Relaxed structures: I41md NbP(001) on Pm-3m SrTl(110)

6 cells of NbP(001) on 3 of SrTl(110), with [010] along [1-11]; the film is strained by +4.8% and −1.2% in the plane and −1.4% along its normal. The learned potential PET-MAD placed the film on the substrate, for up to three pairs of terminations. DFT then relaxed up to 6 Å on each side of the interface, with the rest of the substrate held and the rest of the film rigid, and the same atoms of each slab alone.

The interface (30 Nb, 30 P, 15 Sr and 15 Tl atoms), relaxed in r2SCAN+rVV10:
90
Lattice="4.033 5.7036 0 -8.0661 5.7036 0 0 0 40.32" pbc="T T F"
Sr -0.002 0.01 7.156
Sr -4.035 5.713 7.156
Sr -0.002 5.713 7.156
Tl -2.019 2.868 7.368
Tl 2.014 2.868 7.368
Tl -2.019 8.572 7.368
Tl -6.047 5.707 9.978
Tl -2.014 5.707 9.978
Tl 2.019 5.707 9.978
Sr -0.002 2.852 10.15
Sr -4.035 8.555 10.15
Sr -0.002 8.555 10.15
Sr 0 0 12.954
Tl -2.017 2.852 12.954
Tl 2.017 2.852 12.954
Sr -4.033 5.704 12.954
Sr 0 5.704 12.954
Tl -2.017 8.555 12.954
Tl 2.012 5.702 15.662
Sr -4.052 2.954 15.767
Tl -6.161 5.696 15.836
Tl -1.917 5.712 15.835
Sr -4.019 8.454 15.765
Sr -0.005 2.851 16.008
Sr -4.051 5.704 18.569
Sr 0.368 6.385 18.581
Sr -4.444 10.716 18.584
Tl 1.49 2.119 19.07
Tl -1.535 3.576 19.063
Tl -2.035 8.554 19.129
Nb -1.01 1.432 21.182
Nb -3.732 3.315 21.169
Nb 0.964 4.267 21.182
Nb -6.41 5.238 21.193
Nb -1.7 6.164 21.193
Nb -4.377 8.088 21.17
P 3.334 4.753 21.931
P -4.055 5.701 21.942
P 0.654 6.65 21.931
P 1.323 1.91 22.038
P -1.368 3.789 22.038
P -2.039 8.553 22.05
Nb 0.306 0.464 23.896
Nb -2.384 2.363 23.888
Nb 2.338 3.336 23.888
Nb -5.057 4.288 23.895
Nb -0.353 5.236 23.896
Nb -3.055 7.115 23.895
P -0.023 2.85 24.822
P -2.71 4.748 24.82
P 1.993 5.702 24.815
P -5.402 6.655 24.82
P -0.697 7.606 24.821
P -3.382 9.501 24.821
Nb 1.321 1.899 26.733
Nb -1.367 3.801 26.733
Nb 3.338 4.751 26.733
Nb -4.056 5.702 26.733
Nb 0.649 6.652 26.733
Nb -2.039 8.554 26.733
P -1.03 1.424 27.64
P -3.719 3.325 27.64
P 0.987 4.276 27.64
P -6.407 5.226 27.64
P -1.702 6.177 27.64
P -4.391 8.078 27.64
Nb -0.019 2.85 29.498
Nb -2.708 4.751 29.498
Nb 1.998 5.702 29.498
Nb -5.396 6.652 29.498
Nb -0.691 7.603 29.498
Nb -3.38 9.504 29.498
P 0.317 0.474 30.451
P -2.372 2.375 30.451
P 2.334 3.326 30.451
P -5.06 4.276 30.451
P -0.355 5.227 30.451
P -3.044 7.128 30.451
Nb -1.025 1.423 32.399
Nb -3.714 3.324 32.399
Nb 0.991 4.275 32.399
Nb -6.403 5.225 32.399
Nb -1.698 6.176 32.399
Nb -4.386 8.077 32.399
P 1.325 1.898 33.236
P -1.364 3.799 33.236
P 3.342 4.749 33.236
P -4.052 5.7 33.236
P 0.653 6.651 33.236
P -2.036 8.552 33.236

The strained slab of I41md NbP(001) alone (30 Nb and 30 P atoms), relaxed in r2SCAN+rVV10:
60
Lattice="4.033 5.7036 0 -8.0661 5.7036 0 0 0 25.6" pbc="T T F"
Nb -1.034 1.422 6.79
Nb -3.726 3.326 6.794
Nb 0.983 4.274 6.79
Nb -6.415 5.228 6.787
Nb -1.709 6.178 6.794
Nb -4.399 8.079 6.787
P 1.317 1.899 7.469
P -1.371 3.8 7.462
P 3.334 4.751 7.47
P -4.063 5.704 7.466
P 0.645 6.652 7.462
P -2.047 8.555 7.466
Nb 0.309 0.473 9.392
Nb -2.38 2.374 9.389
Nb 2.325 3.325 9.392
Nb -5.07 4.276 9.391
Nb -0.364 5.226 9.389
Nb -3.053 7.128 9.391
P -0.028 2.85 10.323
P -2.716 4.751 10.322
P 1.989 5.702 10.323
P -5.405 6.652 10.324
P -0.7 7.603 10.322
P -3.389 9.504 10.323
Nb 1.316 1.899 12.236
Nb -1.372 3.801 12.236
Nb 3.333 4.751 12.236
Nb -4.061 5.702 12.236
Nb 0.644 6.652 12.236
Nb -2.044 8.554 12.236
P -1.035 1.424 13.143
P -3.724 3.325 13.143
P 0.982 4.275 13.143
P -6.412 5.226 13.143
P -1.707 6.177 13.143
P -4.396 8.078 13.143
Nb -0.024 2.85 15.001
Nb -2.713 4.751 15.001
Nb 1.993 5.702 15.001
Nb -5.401 6.652 15.001
Nb -0.696 7.603 15.001
Nb -3.385 9.504 15.001
P 0.312 0.474 15.954
P -2.377 2.375 15.954
P 2.329 3.326 15.954
P -5.065 4.276 15.954
P -0.36 5.227 15.954
P -3.049 7.128 15.954
Nb -1.03 1.423 17.902
Nb -3.719 3.324 17.902
Nb 0.986 4.275 17.902
Nb -6.408 5.225 17.902
Nb -1.703 6.176 17.902
Nb -4.391 8.077 17.902
P 1.32 1.898 18.739
P -1.369 3.799 18.739
P 3.337 4.749 18.739
P -4.057 5.7 18.739
P 0.648 6.651 18.739
P -2.041 8.552 18.739
